Relaxed structures: Cu(001) on Ca-ended CaSnO3(010) (orthorhombic perovskite structure)

The metal film is strained to fit the substrate, and the learned potential PET-MAD placed it. DFT then relaxed the substrate's upper half and the film's two nearest planes, with the rest of the film rigid.

The substrate's slab alone (16 Ca, 48 O and 16 Sn atoms), relaxed in r2SCAN+rVV10:
80
Lattice="5.4976 5.6703 0 -5.4976 5.6703 0 0 0 32.6463" pbc="T T F"
O 1.015 3.944 5.5
O -3.767 6.779 5.5
O 1.731 6.779 5.5
O 1.015 9.614 5.5
Sn 2.649 2.864 5.933
Sn -5.401 5.699 5.933
Sn 0.097 5.699 5.933
Sn 2.649 8.534 5.933
O -1.174 1.606 6.255
O -1.578 4.441 6.255
O 3.92 4.441 6.255
O -1.174 7.276 6.255
Ca -0.117 3.124 7.794
Ca -2.634 5.959 7.794
Ca 2.863 5.959 7.794
Ca -0.117 8.794 7.794
O 2.163 2.62 7.878
O -4.914 5.455 7.878
O 0.584 5.455 7.878
O 2.163 8.29 7.878
O -1.101 1.672 9.36
O -1.65 4.507 9.361
O 3.848 4.507 9.361
O -1.101 7.342 9.36
Sn -0.001 5.661 9.84
Sn -2.749 8.496 9.84
Sn 2.748 8.496 9.84
Sn -0.001 11.331 9.84
O 1.094 3.978 10.271
O -3.844 6.813 10.271
O 1.653 6.813 10.271
O 1.094 9.649 10.271
Ca 0.078 2.528 11.799
O -2.176 3.053 11.799
Ca -2.827 5.364 11.799
Ca 2.671 5.364 11.799
O -0.573 5.888 11.799
O 4.925 5.888 11.799
Ca 0.078 8.199 11.799
O -2.176 8.723 11.799
O 1.083 3.971 13.34
O -3.832 6.806 13.34
O 1.665 6.806 13.34
O 1.083 9.641 13.34
Sn 2.748 2.834 13.77
Sn -5.497 5.669 13.77
Sn 0 5.669 13.77
Sn 2.748 8.504 13.77
O -1.083 1.696 14.192
O -1.666 4.531 14.192
O 3.832 4.531 14.192
O -1.083 7.366 14.192
O 2.182 2.611 15.737
Ca -0.075 3.144 15.73
O -4.931 5.447 15.737
O 0.567 5.447 15.737
Ca -2.674 5.979 15.73
Ca 2.823 5.979 15.73
O 2.182 8.282 15.737
Ca -0.075 8.814 15.73
O -1.048 1.726 17.289
O -1.701 4.561 17.289
O 3.796 4.561 17.289
O -1.048 7.396 17.289
Sn 2.732 2.818 17.719
Sn -5.481 5.653 17.719
Sn 0.016 5.653 17.719
Sn 2.732 8.488 17.719
O 1.032 3.915 18.106
O -3.782 6.75 18.106
O 1.716 6.75 18.106
O 1.032 9.586 18.106
Ca -0.125 2.473 19.487
Ca -2.624 5.308 19.487
Ca 2.873 5.308 19.487
Ca -0.125 8.143 19.487
O -2.272 3.062 19.669
O -0.477 5.897 19.669
O 5.021 5.897 19.669
O -2.272 8.732 19.669

The strained film alone (36 Cu atoms), relaxed in r2SCAN+rVV10:
36
Lattice="5.4976 5.6703 0 -5.4976 5.6703 0 0 0 32.6463" pbc="T T F"
Cu -0.321 0.823 22.213
Cu -2.153 2.713 22.213
Cu 1.512 2.713 22.213
Cu -3.986 4.604 22.213
Cu -0.321 4.604 22.213
Cu 3.344 4.604 22.213
Cu -2.153 6.494 22.213
Cu 1.512 6.494 22.213
Cu -0.321 8.384 22.213
Cu -0.321 2.714 23.825
Cu -2.153 4.604 23.825
Cu 1.512 4.604 23.825
Cu -3.986 6.494 23.825
Cu -0.321 6.494 23.825
Cu 3.344 6.494 23.825
Cu -2.153 8.384 23.825
Cu 1.512 8.384 23.825
Cu -0.321 10.274 23.825
Cu -0.319 0.824 25.505
Cu -2.152 2.714 25.505
Cu 1.513 2.714 25.505
Cu -3.985 4.604 25.505
Cu -0.319 4.604 25.505
Cu 3.346 4.604 25.505
Cu -2.152 6.495 25.505
Cu 1.513 6.495 25.505
Cu -0.32 8.385 25.505
Cu -0.32 2.714 27.286
Cu -2.152 4.605 27.286
Cu 1.513 4.605 27.286
Cu -3.985 6.495 27.286
Cu -0.32 6.495 27.286
Cu 3.346 6.495 27.286
Cu -2.152 8.385 27.286
Cu 1.513 8.385 27.286
Cu -0.319 10.275 27.286
